Relaxed crystal structures

Li2VBr2Cl2 (Cmmm), relaxed in r2SCAN:
{"group": "Cmmm", "cell": {"a": 7.389, "b": 10.856, "c": 3.681}, "sites": [["Li", "4e", 0.25, 0.25, 0], ["V", "2c", 0.5, 0, 0.5], ["Br", "4g", 0.2473, 0, 0], ["Cl", "4j", 0, 0.2695, 0.5]]}

CdVO3 (Pnma), relaxed in r2SCAN:
{"group": "Pnma", "cell": {"a": 14.286, "b": 3.572, "c": 5.258}, "sites": [["Cd", "4c", 0.18, 0.75, 0.6247], ["V", "4c", 0.0815, 0.25, 0.0791], ["O", "4c", 0.9441, 0.25, 0.0435], ["O", "4c", 0.1114, 0.25, 0.3859], ["O", "4c", 0.1926, 0.25, 0.8854]]}

ZnVO3 (Pnma), relaxed in r2SCAN:
{"group": "Pnma", "cell": {"a": 13.921, "b": 3.4, "c": 4.86}, "sites": [["Zn", "4c", 0.1884, 0.75, 0.681], ["V", "4c", 0.0831, 0.25, 0.1056], ["O", "4c", 0.9397, 0.25, 0.0641], ["O", "4c", 0.1098, 0.25, 0.4356], ["O", "4c", 0.2053, 0.25, 0.9196]]}

MgVO3 (Pnma), relaxed in r2SCAN:
{"group": "Pnma", "cell": {"a": 13.936, "b": 3.334, "c": 4.896}, "sites": [["Mg", "4c", 0.1825, 0.25, 0.1626], ["V", "4c", 0.4141, 0.25, 0.0974], ["O", "4c", 0.0594, 0.25, 0.4229], ["O", "4c", 0.2956, 0.25, 0.9125], ["O", "4c", 0.3852, 0.25, 0.427]]}

CdZnV2O6 (P-1), relaxed in r2SCAN:
{"group": "P-1", "cell": {"a": 5.093, "b": 14.195, "c": 3.503, "alpha": 90.78, "beta": 94.12, "gamma": 88.07}, "sites": [["Zn", "2i", 0.6637, 0.1869, 0.7009], ["V", "2i", 0.0827, 0.0811, 0.2686], ["O", "2i", 0.0635, 0.942, 0.2529], ["O", "2i", 0.3902, 0.1135, 0.3481], ["O", "2i", 0.8707, 0.1953, 0.2266], ["Cd", "2i", 0.8452, 0.689, 0.7718], ["V", "2i", 0.4016, 0.5818, 0.248], ["O", "2i", 0.4564, 0.4429, 0.2417], ["O", "2i", 0.0814, 0.6077, 0.2502], ["O", "2i", 0.5678, 0.7004, 0.2555]]}

MgCdV2O6 (P21/m), relaxed in r2SCAN:
{"group": "P2_1/m", "cell": {"a": 5.055, "b": 3.463, "c": 14.156, "beta": 91.75}, "sites": [["Mg", "2e", 0.1523, 0.25, 0.3224], ["Cd", "2e", 0.3472, 0.25, 0.813], ["V", "2e", 0.0979, 0.25, 0.0833], ["V", "2e", 0.4131, 0.25, 0.5826], ["O", "2e", 0.0472, 0.25, 0.9428], ["O", "2e", 0.0976, 0.25, 0.6138], ["O", "2e", 0.4216, 0.25, 0.1073], ["O", "2e", 0.4313, 0.25, 0.4417], ["O", "2e", 0.6223, 0.25, 0.6944], ["O", "2e", 0.9371, 0.25, 0.203]]}

CaVO3 (Pnma), relaxed in r2SCAN:
{"group": "Pnma", "cell": {"a": 14.069, "b": 3.649, "c": 5.367}, "sites": [["Ca", "4c", 0.1739, 0.75, 0.6286], ["V", "4c", 0.0823, 0.25, 0.0789], ["O", "4c", 0.9434, 0.25, 0.0335], ["O", "4c", 0.112, 0.25, 0.3814], ["O", "4c", 0.192, 0.25, 0.8895]]}
